Relaxed structures from a DFT study of an adlayer of RuCp on Ru(10-15)

They can include metastable forms and reference structures, such as a clean host or a free molecule. Learned potentials proposed many of the starting structures, and made any amorphous part.

A slab (C20H20Ru104), relaxed in rev-vdW-DF2 with the first 50 atoms held:
144
Lattice="14.2115 0 0 -6.4626 11.9131 0 0 0 27.5" pbc="T T F"
Ru 7.378 0.919 6
Ru 6.086 3.301 6
Ru 4.793 5.684 6
Ru 3.501 8.067 6
Ru 2.208 10.449 6
Ru 0.273 0.148 6.134
Ru -1.02 2.53 6.134
Ru -2.312 4.913 6.134
Ru -3.605 7.296 6.134
Ru -4.897 9.678 6.134
Ru 4.793 1.058 6.803
Ru 3.501 3.441 6.803
Ru 2.208 5.824 6.803
Ru 0.916 8.206 6.803
Ru -0.377 10.589 6.803
Ru 11.899 0.287 6.937
Ru 10.607 2.67 6.937
Ru 9.314 5.053 6.937
Ru 8.022 7.435 6.937
Ru 6.729 9.818 6.937
Ru 2.208 1.198 7.607
Ru 0.916 3.581 7.607
Ru -0.377 5.963 7.607
Ru -1.669 8.346 7.607
Ru -2.962 10.729 7.607
Ru 9.314 0.427 7.741
Ru 8.022 2.81 7.741
Ru 6.729 5.192 7.741
Ru 5.437 7.575 7.741
Ru 4.144 9.957 7.741
Ru -0.377 1.338 8.41
Ru -1.669 3.72 8.41
Ru -2.962 6.103 8.41
Ru -4.254 8.485 8.41
Ru -5.547 10.868 8.41
Ru 6.729 0.567 8.544
Ru 5.437 2.949 8.544
Ru 4.144 5.332 8.544
Ru 2.852 7.714 8.544
Ru 1.559 10.097 8.544
Ru 11.25 1.477 9.214
Ru 9.957 3.86 9.214
Ru 8.665 6.242 9.214
Ru 7.372 8.625 9.214
Ru 6.08 11.008 9.214
Ru 4.144 0.706 9.348
Ru 2.852 3.089 9.348
Ru 1.559 5.471 9.348
Ru 0.267 7.854 9.348
Ru -1.026 10.237 9.348
Ru 8.67 1.619 10.014
Ru 7.366 3.995 10.026
Ru 6.088 6.388 10.015
Ru 4.779 8.765 10.019
Ru 3.506 11.146 10.003
Ru 1.567 0.849 10.118
Ru 0.271 3.235 10.14
Ru -1.023 5.613 10.124
Ru -2.313 7.998 10.127
Ru -3.604 10.374 10.126
Ru 6.076 1.741 10.817
Ru 4.774 4.15 10.816
Ru 3.493 6.509 10.808
Ru 2.19 8.906 10.812
Ru 0.917 11.294 10.796
Ru 13.172 0.976 10.942
Ru 11.877 3.368 10.934
Ru 10.59 5.742 10.943
Ru 9.297 8.12 10.93
Ru 8.004 10.512 10.943
Ru 3.503 1.901 11.625
Ru 2.165 4.257 11.633
Ru 0.912 6.658 11.624
Ru -0.419 9.042 11.645
Ru -1.697 11.4 11.637
Ru 6.692 8.307 11.748
Ru 5.41 10.642 11.744
Ru 10.614 1.081 11.754
Ru 9.269 3.524 11.751
Ru 8.008 5.847 11.757
Ru -3.024 9.146 12.342
Ru 0.879 2.039 12.385
Ru -0.425 4.362 12.398
Ru -1.688 6.827 12.367
Ru -4.275 11.543 12.361
Ru 8.004 1.244 12.519
Ru 6.645 3.611 12.502
Ru 5.442 6.034 12.512
Ru 4.057 8.387 12.494
Ru 2.824 10.772 12.475
Ru 12.553 2.196 13.093
Ru 11.219 4.554 13.11
Ru 9.965 6.943 13.098
Ru 8.69 9.33 13.093
Ru 7.413 11.733 13.1
Ru 2.865 6.157 13.246
Ru 0.319 10.96 13.219
Ru 5.456 1.404 13.258
Ru 4.151 3.81 13.26
Ru 1.575 8.567 13.255
Ru 10.032 2.348 13.95
Ru 7.458 7.127 13.944
Ru 2.873 1.548 14.067
Ru 0.258 6.403 14.067
H 5.515 8.862 15.389
H 8.368 0.37 15.481
H -3.166 10.942 15.545
C 9.076 1.179 15.645
H 5.162 6.186 15.597
C 6.29 8.129 15.602
C 3.109 0.084 15.731
H 11.055 0.119 15.672
H 7.738 2.976 15.729
H -2.246 6.028 15.655
C 6.108 6.713 15.701
H 0.861 0.2 15.823
C 10.49 1.044 15.755
C 8.743 2.567 15.792
H -0.372 4.093 15.816
C -1.179 6.182 15.798
H -1.002 8.425 15.816
C 7.68 8.406 15.797
H 8.136 9.396 15.836
C 1.824 0.704 15.873
H 5.189 0.941 15.9
C 4.108 1.101 15.885
C -0.185 5.16 15.894
C -0.523 7.451 15.875
C 11.035 2.351 15.976
C 9.953 3.292 16.012
C 7.383 6.113 15.958
C 8.356 7.157 16.015
C 2.025 2.106 16.072
C 3.435 2.353 16.087
H 12.085 2.58 16.143
H 7.573 5.053 16.086
C 1.09 5.789 16.062
C 0.881 7.209 16.056
H 1.247 2.849 16.205
H 10.037 4.36 16.196
H 2.045 5.283 16.182
H 9.416 7.042 16.228
H 1.648 7.967 16.198
H 3.919 3.314 16.253

A slab (C20H20Ru104), relaxed in rev-vdW-DF2 with the first 50 atoms held:
144
Lattice="14.2115 0 0 -6.4626 11.9131 0 0 0 27.5" pbc="T T F"
Ru 7.378 0.919 6
Ru 6.086 3.301 6
Ru 4.793 5.684 6
Ru 3.501 8.067 6
Ru 2.208 10.449 6
Ru 0.273 0.148 6.134
Ru -1.02 2.53 6.134
Ru -2.312 4.913 6.134
Ru -3.605 7.296 6.134
Ru -4.897 9.678 6.134
Ru 4.793 1.058 6.803
Ru 3.501 3.441 6.803
Ru 2.208 5.824 6.803
Ru 0.916 8.206 6.803
Ru -0.377 10.589 6.803
Ru 11.899 0.287 6.937
Ru 10.607 2.67 6.937
Ru 9.314 5.053 6.937
Ru 8.022 7.435 6.937
Ru 6.729 9.818 6.937
Ru 2.208 1.198 7.607
Ru 0.916 3.581 7.607
Ru -0.377 5.963 7.607
Ru -1.669 8.346 7.607
Ru -2.962 10.729 7.607
Ru 9.314 0.427 7.741
Ru 8.022 2.81 7.741
Ru 6.729 5.192 7.741
Ru 5.437 7.575 7.741
Ru 4.144 9.957 7.741
Ru -0.377 1.338 8.41
Ru -1.669 3.72 8.41
Ru -2.962 6.103 8.41
Ru -4.254 8.485 8.41
Ru -5.547 10.868 8.41
Ru 6.729 0.567 8.544
Ru 5.437 2.949 8.544
Ru 4.144 5.332 8.544
Ru 2.852 7.714 8.544
Ru 1.559 10.097 8.544
Ru 11.25 1.477 9.214
Ru 9.957 3.86 9.214
Ru 8.665 6.242 9.214
Ru 7.372 8.625 9.214
Ru 6.08 11.008 9.214
Ru 4.144 0.706 9.348
Ru 2.852 3.089 9.348
Ru 1.559 5.471 9.348
Ru 0.267 7.854 9.348
Ru -1.026 10.237 9.348
Ru 8.669 1.627 10.004
Ru 7.369 3.992 10.019
Ru 6.09 6.385 10.016
Ru 4.78 8.762 10.026
Ru 3.499 11.151 10.016
Ru 1.561 0.846 10.124
Ru 0.274 3.228 10.139
Ru -1.018 5.616 10.119
Ru -2.317 7.999 10.126
Ru -3.603 10.377 10.125
Ru 6.073 1.749 10.812
Ru 4.774 4.146 10.809
Ru 3.494 6.507 10.815
Ru 2.187 8.912 10.818
Ru 0.918 11.29 10.796
Ru 13.176 0.973 10.933
Ru 11.878 3.361 10.944
Ru 10.593 5.742 10.944
Ru 9.291 8.131 10.931
Ru 8.005 10.509 10.943
Ru 3.491 1.901 11.621
Ru 2.162 4.262 11.633
Ru 0.919 6.668 11.625
Ru -0.419 9.043 11.637
Ru -1.697 11.398 11.642
Ru 9.287 3.497 11.745
Ru 8.027 5.843 11.749
Ru 10.573 1.157 11.754
Ru 6.683 8.288 11.755
Ru 5.425 10.612 11.752
Ru -3.033 9.161 12.342
Ru 0.833 2.038 12.395
Ru -0.396 4.395 12.391
Ru -1.707 6.804 12.363
Ru -4.245 11.543 12.366
Ru 7.982 1.262 12.477
Ru 6.657 3.594 12.495
Ru 5.438 6.037 12.513
Ru 4.066 8.368 12.502
Ru 2.82 10.798 12.52
Ru 12.561 2.178 13.095
Ru 11.294 4.582 13.102
Ru 9.974 6.963 13.093
Ru 8.669 9.33 13.099
Ru 7.353 11.686 13.107
Ru 4.142 3.806 13.248
Ru 0.313 10.972 13.219
Ru 5.45 1.414 13.253
Ru 2.874 6.167 13.259
Ru 1.567 8.574 13.261
Ru 7.453 7.128 13.944
Ru 4.859 11.891 13.951
Ru 2.9 1.505 14.06
Ru 0.273 6.336 14.067
H 7.93 4.549 15.36
H -1.6 8.111 15.492
H 2.3 11.658 15.504
H 5.459 5.633 15.584
C 7.705 5.59 15.585
H 10.129 2.065 15.746
C 6.401 6.167 15.693
C -0.808 7.396 15.7
H 4.053 9.616 15.687
H -5.392 11.669 15.65
C 3.372 11.755 15.661
C 1.85 0.502 15.789
C 10.553 1.065 15.796
H 0.7 2.426 15.802
H 9.746 6.509 15.826
C 8.663 6.633 15.789
C 0.59 7.704 15.818
H 1.029 8.706 15.795
C 4.307 10.671 15.772
H -2.735 11.176 15.799
C 3.254 0.239 15.863
C 1.655 1.916 15.885
H -1.91 5.443 15.907
C -0.969 5.988 15.916
C 11.934 0.739 15.989
C 3.926 1.494 16.047
C 6.549 7.566 15.964
C 7.947 7.856 16.022
C 5.603 11.224 15.991
C 2.935 2.532 16.059
C 0.325 5.419 16.128
C 1.289 6.475 16.071
H 5.739 8.276 16.103
H 6.521 10.662 16.147
H 12.737 1.452 16.162
H 4.997 1.632 16.188
H 3.123 3.597 16.183
H 2.362 6.377 16.23
H 8.399 8.821 16.244
H 0.54 4.376 16.328

A slab (C20H20Ru104), relaxed in rev-vdW-DF2 with the first 50 atoms held:
144
Lattice="14.2115 0 0 -6.4626 11.9131 0 0 0 27.5" pbc="T T F"
Ru 7.378 0.919 6
Ru 6.086 3.301 6
Ru 4.793 5.684 6
Ru 3.501 8.067 6
Ru 2.208 10.449 6
Ru 0.273 0.148 6.134
Ru -1.02 2.53 6.134
Ru -2.312 4.913 6.134
Ru -3.605 7.296 6.134
Ru -4.897 9.678 6.134
Ru 4.793 1.058 6.803
Ru 3.501 3.441 6.803
Ru 2.208 5.824 6.803
Ru 0.916 8.206 6.803
Ru -0.377 10.589 6.803
Ru 11.899 0.287 6.937
Ru 10.607 2.67 6.937
Ru 9.314 5.053 6.937
Ru 8.022 7.435 6.937
Ru 6.729 9.818 6.937
Ru 2.208 1.198 7.607
Ru 0.916 3.581 7.607
Ru -0.377 5.963 7.607
Ru -1.669 8.346 7.607
Ru -2.962 10.729 7.607
Ru 9.314 0.427 7.741
Ru 8.022 2.81 7.741
Ru 6.729 5.192 7.741
Ru 5.437 7.575 7.741
Ru 4.144 9.957 7.741
Ru -0.377 1.338 8.41
Ru -1.669 3.72 8.41
Ru -2.962 6.103 8.41
Ru -4.254 8.485 8.41
Ru -5.547 10.868 8.41
Ru 6.729 0.567 8.544
Ru 5.437 2.949 8.544
Ru 4.144 5.332 8.544
Ru 2.852 7.714 8.544
Ru 1.559 10.097 8.544
Ru 11.25 1.477 9.214
Ru 9.957 3.86 9.214
Ru 8.665 6.242 9.214
Ru 7.372 8.625 9.214
Ru 6.08 11.008 9.214
Ru 4.144 0.706 9.348
Ru 2.852 3.089 9.348
Ru 1.559 5.471 9.348
Ru 0.267 7.854 9.348
Ru -1.026 10.237 9.348
Ru 8.658 1.613 10.025
Ru 7.38 4.006 10.015
Ru 6.07 6.384 10.019
Ru 4.796 8.764 10.006
Ru 3.501 11.152 10.013
Ru 1.563 0.854 10.141
Ru 0.27 3.229 10.124
Ru -1.021 5.617 10.125
Ru -2.312 7.992 10.127
Ru -3.603 10.378 10.116
Ru 6.065 1.767 10.815
Ru 4.786 4.128 10.808
Ru 3.481 6.521 10.814
Ru 2.208 8.913 10.796
Ru 0.908 11.272 10.815
Ru 13.169 0.987 10.931
Ru 11.887 3.362 10.949
Ru 10.589 5.737 10.931
Ru 9.295 8.127 10.937
Ru 8 10.508 10.941
Ru 3.456 1.877 11.633
Ru 2.205 4.279 11.621
Ru 0.875 6.666 11.643
Ru -0.41 9.02 11.639
Ru -1.672 11.432 11.627
Ru 7.981 5.924 11.75
Ru 6.701 8.26 11.743
Ru 10.562 1.144 11.754
Ru 9.303 3.466 11.754
Ru 5.44 10.616 11.755
Ru -1.731 6.761 12.342
Ru 0.871 1.97 12.412
Ru -0.398 4.447 12.366
Ru -2.984 9.167 12.361
Ru -4.286 11.56 12.373
Ru 7.935 1.227 12.502
Ru 6.735 3.651 12.51
Ru 5.351 6.007 12.496
Ru 4.11 8.384 12.479
Ru 2.843 10.778 12.518
Ru 12.518 2.177 13.113
Ru 11.257 4.562 13.1
Ru 9.979 6.946 13.09
Ru 8.698 9.345 13.093
Ru 7.383 11.725 13.091
Ru 4.162 3.786 13.249
Ru 1.604 8.596 13.22
Ru 5.432 1.43 13.256
Ru 2.862 6.186 13.259
Ru 0.281 10.938 13.258
Ru 8.75 4.748 13.943
Ru 4.868 11.884 13.953
Ru 1.557 3.952 14.056
Ru -2.255 11.047 14.077
H 6.407 3.838 15.545
H -0.311 5.746 15.468
H 6.883 6.505 15.462
H 3.387 9.789 15.509
C 7.623 5.728 15.643
H -4.078 9.254 15.643
H 8.995 0.421 15.737
C 7.374 4.319 15.675
C 0.463 5.013 15.684
H 6.085 9.775 15.709
C 4.022 10.657 15.668
C 10.032 0.101 15.798
H -0.687 3.088 15.833
C 1.864 5.289 15.835
H 2.328 6.279 15.83
C -3.322 10.023 15.787
C 5.442 10.649 15.778
H -4.541 11.898 15.76
C 0.267 3.607 15.875
C 8.619 3.647 15.906
C 9.023 5.927 15.855
H 9.529 6.888 15.934
H -1.405 8.845 15.86
C -1.911 9.806 15.899
C -3.568 11.428 15.868
C 12.334 0.089 15.976
C 11.174 0.931 16.005
H 8.754 2.573 15.976
C 9.64 4.641 16.017
C 4.15 0.177 16.061
H 13.361 0.414 16.128
C 1.544 3.006 16.107
C 2.53 4.042 16.086
C -1.288 11.085 16.089
H 4.299 1.249 16.177
H 11.164 2.006 16.17
H 10.693 4.467 16.225
H 1.734 1.955 16.293
H 3.597 3.92 16.265
H -0.226 11.26 16.253

A slab (C25H25Ru105), relaxed in rev-vdW-DF2 with the first 50 atoms held:
155
Lattice="14.2115 0 0 -6.4626 11.9131 0 0 0 27.5" pbc="T T F"
Ru 7.378 0.919 6
Ru 6.086 3.301 6
Ru 4.793 5.684 6
Ru 3.501 8.067 6
Ru 2.208 10.449 6
Ru 0.273 0.148 6.134
Ru -1.02 2.53 6.134
Ru -2.312 4.913 6.134
Ru -3.605 7.296 6.134
Ru -4.897 9.678 6.134
Ru 4.793 1.058 6.803
Ru 3.501 3.441 6.803
Ru 2.208 5.824 6.803
Ru 0.916 8.206 6.803
Ru -0.377 10.589 6.803
Ru 11.899 0.287 6.937
Ru 10.607 2.67 6.937
Ru 9.314 5.053 6.937
Ru 8.022 7.435 6.937
Ru 6.729 9.818 6.937
Ru 2.208 1.198 7.607
Ru 0.916 3.581 7.607
Ru -0.377 5.963 7.607
Ru -1.669 8.346 7.607
Ru -2.962 10.729 7.607
Ru 9.314 0.427 7.741
Ru 8.022 2.81 7.741
Ru 6.729 5.192 7.741
Ru 5.437 7.575 7.741
Ru 4.144 9.957 7.741
Ru -0.377 1.338 8.41
Ru -1.669 3.72 8.41
Ru -2.962 6.103 8.41
Ru -4.254 8.485 8.41
Ru -5.547 10.868 8.41
Ru 6.729 0.567 8.544
Ru 5.437 2.949 8.544
Ru 4.144 5.332 8.544
Ru 2.852 7.714 8.544
Ru 1.559 10.097 8.544
Ru 11.25 1.477 9.214
Ru 9.957 3.86 9.214
Ru 8.665 6.242 9.214
Ru 7.372 8.625 9.214
Ru 6.08 11.008 9.214
Ru 4.144 0.706 9.348
Ru 2.852 3.089 9.348
Ru 1.559 5.471 9.348
Ru 0.267 7.854 9.348
Ru -1.026 10.237 9.348
Ru 8.674 1.631 10.008
Ru 7.37 3.996 10.032
Ru 6.103 6.386 10.011
Ru 4.777 8.76 10.019
Ru 3.496 11.143 10.005
Ru 1.567 0.849 10.13
Ru 0.268 3.234 10.136
Ru -1.023 5.613 10.126
Ru -2.313 7.998 10.136
Ru -3.607 10.375 10.13
Ru 6.075 1.758 10.821
Ru 4.787 4.134 10.818
Ru 3.488 6.513 10.805
Ru 2.192 8.908 10.814
Ru 0.911 11.282 10.792
Ru 13.189 0.986 10.939
Ru 10.584 5.747 10.931
Ru 8.01 10.518 10.934
Ru 11.879 3.367 10.95
Ru 9.287 8.124 10.966
Ru 3.5 1.901 11.616
Ru 2.173 4.259 11.627
Ru 0.908 6.667 11.623
Ru -0.415 9.046 11.633
Ru -1.696 11.402 11.641
Ru 10.573 1.128 11.707
Ru 6.71 8.248 11.721
Ru 9.295 3.481 11.769
Ru 7.99 5.883 11.789
Ru 5.406 10.647 11.752
Ru 0.85 2.075 12.391
Ru -0.386 4.398 12.396
Ru -1.74 6.809 12.385
Ru -2.989 9.178 12.35
Ru -4.267 11.495 12.384
Ru 7.98 1.235 12.469
Ru 5.413 6.008 12.462
Ru 4.062 8.368 12.534
Ru 2.813 10.792 12.519
Ru 6.682 3.622 12.57
Ru 12.589 2.201 13.099
Ru 11.227 4.602 13.098
Ru 9.981 6.919 13.103
Ru 8.683 9.377 13.107
Ru 7.342 11.675 13.115
Ru 2.852 6.152 13.244
Ru 1.568 8.567 13.245
Ru 0.309 10.958 13.228
Ru 5.443 1.412 13.256
Ru 4.151 3.799 13.255
Ru 2.868 1.501 14.045
Ru 6.049 9.496 13.998
Ru 4.831 11.857 13.993
Ru 8.763 4.734 14.092
Ru 0.283 6.405 14.087
H 9.121 1.91 14.333
H 7.132 6.853 14.427
H 11.532 2.982 14.738
C 9.925 1.377 14.844
C 11.281 1.898 14.97
C 6.738 7.674 15.014
H 4.582 7.14 15.274
C 5.398 7.839 15.451
C 7.516 8.792 15.478
H 8.612 8.883 15.455
H 0.849 0.007 15.638
H -2.234 6.941 15.594
C 9.796 0.254 15.711
H -3.056 11.038 15.717
C 3.084 0.158 15.817
C 1.731 0.628 15.78
H 6.37 5.333 15.753
C -1.185 6.729 15.782
H -0.283 8.787 15.795
H 2.434 11.571 15.845
C 11.954 1.066 15.936
C 1.748 2.054 15.906
H 0.879 2.705 15.87
H 7.17 2.78 15.862
H -1.115 4.485 15.908
C 7.397 5.011 15.89
C -0.592 5.438 15.939
C -0.149 7.71 15.868
C 3.937 1.294 16.007
C 7.814 3.65 15.966
H 5.019 1.266 16.124
C 3.112 2.466 16.061
C 0.818 5.614 16.115
C 8.554 5.831 16.083
C 1.09 7.022 16.087
C 5.309 9.085 16.122
H 3.468 3.485 16.204
H 8.594 6.904 16.182
H 2.061 7.488 16.241
C 6.616 9.679 16.156
H 12.976 1.202 16.283
C 9.201 3.638 16.255
H 1.549 4.83 16.279
C 9.672 4.971 16.258
C 11.039 0.084 16.383
H 9.793 2.773 16.502
H 10.689 5.287 16.477
H 4.392 9.473 16.549
H 6.899 10.603 16.651
H 4.789 11.262 17.149

A slab (C25H25Ru105), relaxed in rev-vdW-DF2 with the first 50 atoms held:
155
Lattice="14.2115 0 0 -6.4626 11.9131 0 0 0 27.5" pbc="T T F"
Ru 7.378 0.919 6
Ru 6.086 3.301 6
Ru 4.793 5.684 6
Ru 3.501 8.067 6
Ru 2.208 10.449 6
Ru 0.273 0.148 6.134
Ru -1.02 2.53 6.134
Ru -2.312 4.913 6.134
Ru -3.605 7.296 6.134
Ru -4.897 9.678 6.134
Ru 4.793 1.058 6.803
Ru 3.501 3.441 6.803
Ru 2.208 5.824 6.803
Ru 0.916 8.206 6.803
Ru -0.377 10.589 6.803
Ru 11.899 0.287 6.937
Ru 10.607 2.67 6.937
Ru 9.314 5.053 6.937
Ru 8.022 7.435 6.937
Ru 6.729 9.818 6.937
Ru 2.208 1.198 7.607
Ru 0.916 3.581 7.607
Ru -0.377 5.963 7.607
Ru -1.669 8.346 7.607
Ru -2.962 10.729 7.607
Ru 9.314 0.427 7.741
Ru 8.022 2.81 7.741
Ru 6.729 5.192 7.741
Ru 5.437 7.575 7.741
Ru 4.144 9.957 7.741
Ru -0.377 1.338 8.41
Ru -1.669 3.72 8.41
Ru -2.962 6.103 8.41
Ru -4.254 8.485 8.41
Ru -5.547 10.868 8.41
Ru 6.729 0.567 8.544
Ru 5.437 2.949 8.544
Ru 4.144 5.332 8.544
Ru 2.852 7.714 8.544
Ru 1.559 10.097 8.544
Ru 11.25 1.477 9.214
Ru 9.957 3.86 9.214
Ru 8.665 6.242 9.214
Ru 7.372 8.625 9.214
Ru 6.08 11.008 9.214
Ru 4.144 0.706 9.348
Ru 2.852 3.089 9.348
Ru 1.559 5.471 9.348
Ru 0.267 7.854 9.348
Ru -1.026 10.237 9.348
Ru 8.666 1.619 10.009
Ru 7.362 3.989 10.016
Ru 6.093 6.396 10.006
Ru 4.783 8.763 10.031
Ru 3.516 11.148 10.015
Ru 1.56 0.851 10.127
Ru 0.271 3.226 10.139
Ru -1.02 5.617 10.131
Ru -2.318 7.997 10.127
Ru -3.605 10.38 10.133
Ru 6.077 1.747 10.816
Ru 4.775 4.131 10.808
Ru 3.495 6.521 10.823
Ru 2.199 8.894 10.814
Ru 0.909 11.287 10.792
Ru 11.888 3.371 10.933
Ru 10.604 5.752 10.942
Ru 9.29 8.127 10.95
Ru 7.998 10.513 10.93
Ru 13.171 0.977 10.969
Ru 3.499 1.898 11.622
Ru 2.17 4.263 11.63
Ru 0.917 6.664 11.616
Ru -0.414 9.039 11.64
Ru -1.697 11.404 11.63
Ru 10.589 1.105 11.73
Ru 7.987 5.893 11.698
Ru 9.285 3.496 11.757
Ru 6.712 8.247 11.757
Ru 5.399 10.645 11.799
Ru -2.98 9.172 12.344
Ru 0.873 2.048 12.404
Ru -0.388 4.347 12.398
Ru -1.734 6.84 12.384
Ru -4.293 11.509 12.382
Ru 7.994 1.229 12.51
Ru 6.654 3.603 12.543
Ru 5.418 6.018 12.467
Ru 2.796 10.77 12.465
Ru 4.098 8.381 12.567
Ru 12.564 2.241 13.104
Ru 11.216 4.535 13.117
Ru 9.994 6.966 13.105
Ru 8.665 9.381 13.089
Ru 7.364 11.663 13.114
Ru 5.45 1.418 13.249
Ru 0.301 10.953 13.223
Ru 4.135 3.796 13.251
Ru 2.86 6.169 13.257
Ru 1.572 8.559 13.254
Ru 9.948 2.368 14.014
Ru 8.686 4.709 13.989
Ru 0.262 6.317 14.046
Ru 2.919 1.476 14.066
Ru 6.172 9.467 14.087
H 6.485 6.694 14.286
H 4.678 11.698 14.457
C 7.28 6.139 14.795
H 8.907 7.736 14.755
C 8.629 6.659 14.971
C 10.703 0.579 15.05
H 2.095 11.873 15.246
C 9.343 0.687 15.444
C 11.418 1.722 15.545
H 12.506 1.864 15.537
C 7.122 5.005 15.646
H -1.69 7.878 15.624
H -5.143 11.442 15.637
H 6.215 4.413 15.746
H -1.913 5.169 15.703
H 3.811 10.221 15.712
H -2.45 11.168 15.675
C 3.46 0.183 15.802
C 2.037 0.327 15.797
C -0.995 5.742 15.817
C -0.878 7.17 15.77
H 4.403 7.625 15.84
C 9.27 5.814 15.946
C 0.506 7.504 15.943
C 4.809 9.828 15.861
C 4.03 1.484 16.01
C 1.727 1.709 15.973
H 0.725 2.128 15.984
H 0.565 4.14 16.033
C 0.315 5.193 15.981
C 5.115 8.439 15.954
H 0.918 8.512 16.003
H 5.091 1.707 16.114
C 9.183 1.926 16.115
C 2.955 2.431 16.105
C 1.242 6.279 16.07
C 6.025 10.559 16.073
C 10.463 2.571 16.192
H 2.315 6.194 16.232
H 6.143 11.63 16.166
H 3.057 3.502 16.267
H 10.276 5.957 16.335
C 6.487 8.318 16.276
C 7.065 9.609 16.281
C 8.342 4.825 16.354
H 8.238 2.272 16.516
H 7.001 7.408 16.54
H 8.101 9.831 16.523
H 10.694 3.507 16.692
H 8.528 4.08 17.117

A slab (C25H25Ru105), relaxed in rev-vdW-DF2 with the first 50 atoms held:
155
Lattice="14.2115 0 0 -6.4626 11.9131 0 0 0 27.5" pbc="T T F"
Ru 7.378 0.919 6
Ru 6.086 3.301 6
Ru 4.793 5.684 6
Ru 3.501 8.067 6
Ru 2.208 10.449 6
Ru 0.273 0.148 6.134
Ru -1.02 2.53 6.134
Ru -2.312 4.913 6.134
Ru -3.605 7.296 6.134
Ru -4.897 9.678 6.134
Ru 4.793 1.058 6.803
Ru 3.501 3.441 6.803
Ru 2.208 5.824 6.803
Ru 0.916 8.206 6.803
Ru -0.377 10.589 6.803
Ru 11.899 0.287 6.937
Ru 10.607 2.67 6.937
Ru 9.314 5.053 6.937
Ru 8.022 7.435 6.937
Ru 6.729 9.818 6.937
Ru 2.208 1.198 7.607
Ru 0.916 3.581 7.607
Ru -0.377 5.963 7.607
Ru -1.669 8.346 7.607
Ru -2.962 10.729 7.607
Ru 9.314 0.427 7.741
Ru 8.022 2.81 7.741
Ru 6.729 5.192 7.741
Ru 5.437 7.575 7.741
Ru 4.144 9.957 7.741
Ru -0.377 1.338 8.41
Ru -1.669 3.72 8.41
Ru -2.962 6.103 8.41
Ru -4.254 8.485 8.41
Ru -5.547 10.868 8.41
Ru 6.729 0.567 8.544
Ru 5.437 2.949 8.544
Ru 4.144 5.332 8.544
Ru 2.852 7.714 8.544
Ru 1.559 10.097 8.544
Ru 11.25 1.477 9.214
Ru 9.957 3.86 9.214
Ru 8.665 6.242 9.214
Ru 7.372 8.625 9.214
Ru 6.08 11.008 9.214
Ru 4.144 0.706 9.348
Ru 2.852 3.089 9.348
Ru 1.559 5.471 9.348
Ru 0.267 7.854 9.348
Ru -1.026 10.237 9.348
Ru 8.673 1.631 10.008
Ru 7.369 3.996 10.031
Ru 6.103 6.386 10.011
Ru 4.777 8.759 10.02
Ru 3.496 11.143 10.005
Ru 1.566 0.849 10.13
Ru 0.268 3.234 10.136
Ru -1.023 5.613 10.126
Ru -2.313 7.998 10.136
Ru -3.607 10.375 10.13
Ru 6.075 1.758 10.82
Ru 4.787 4.134 10.818
Ru 3.488 6.513 10.806
Ru 2.192 8.907 10.814
Ru 0.91 11.281 10.791
Ru 13.189 0.987 10.939
Ru 10.584 5.747 10.931
Ru 8.01 10.518 10.933
Ru 11.878 3.367 10.951
Ru 9.287 8.123 10.966
Ru 3.5 1.901 11.617
Ru 2.173 4.259 11.627
Ru 0.908 6.667 11.623
Ru -0.415 9.045 11.634
Ru -1.696 11.401 11.641
Ru 10.573 1.127 11.706
Ru 6.711 8.248 11.722
Ru 9.294 3.48 11.767
Ru 7.99 5.883 11.789
Ru 5.406 10.647 11.753
Ru 0.848 2.077 12.393
Ru -0.387 4.397 12.395
Ru -1.741 6.809 12.386
Ru -2.989 9.177 12.35
Ru -4.267 11.496 12.382
Ru 7.98 1.235 12.468
Ru 5.413 6.008 12.462
Ru 4.064 8.368 12.535
Ru 2.813 10.792 12.516
Ru 6.68 3.621 12.57
Ru 12.587 2.2 13.101
Ru 11.224 4.602 13.099
Ru 9.98 6.918 13.103
Ru 8.683 9.379 13.105
Ru 7.341 11.678 13.115
Ru 2.853 6.152 13.243
Ru 1.569 8.566 13.246
Ru 0.308 10.956 13.228
Ru 5.442 1.411 13.256
Ru 4.151 3.798 13.256
Ru 2.864 1.502 14.046
Ru 6.054 9.5 14
Ru 4.828 11.858 13.994
Ru 8.754 4.728 14.089
Ru 0.282 6.406 14.086
H 9.11 1.913 14.318
H 7.178 6.88 14.436
H 11.518 2.981 14.746
C 9.911 1.377 14.831
C 11.264 1.899 14.974
C 6.768 7.691 15.024
H 4.616 7.124 15.26
C 5.419 7.835 15.445
C 7.522 8.819 15.499
H 8.616 8.927 15.482
H 0.82 0.033 15.633
H -2.241 6.833 15.616
C 9.773 0.249 15.693
H 6.378 5.386 15.749
H -3.106 11.001 15.676
C 3.06 0.127 15.795
C 1.719 0.63 15.776
C -1.183 6.659 15.795
H -0.36 8.75 15.813
H 2.409 11.565 15.814
C 11.927 1.063 15.943
C 1.771 2.053 15.925
H 0.918 2.725 15.91
H 7.101 2.816 15.86
H -1.026 4.419 15.9
C 7.395 5.038 15.885
C -0.539 5.391 15.936
C -0.185 7.679 15.879
C 3.942 1.239 15.996
C 7.772 3.665 15.963
H 5.024 1.181 16.105
C 3.145 2.43 16.075
C 0.864 5.62 16.101
C 8.576 5.825 16.079
C 1.082 7.038 16.083
C 5.304 9.08 16.115
H 3.528 3.437 16.233
H 1.628 4.863 16.249
H 8.646 6.898 16.174
H 2.035 7.54 16.231
C 6.601 9.693 16.166
H 12.946 1.198 16.301
C 9.155 3.613 16.259
C 9.667 4.931 16.259
C 11.009 0.077 16.376
H 9.72 2.73 16.51
H 10.693 5.215 16.48
H 4.376 9.454 16.531
H 6.865 10.62 16.663
H 4.751 11.251 17.141
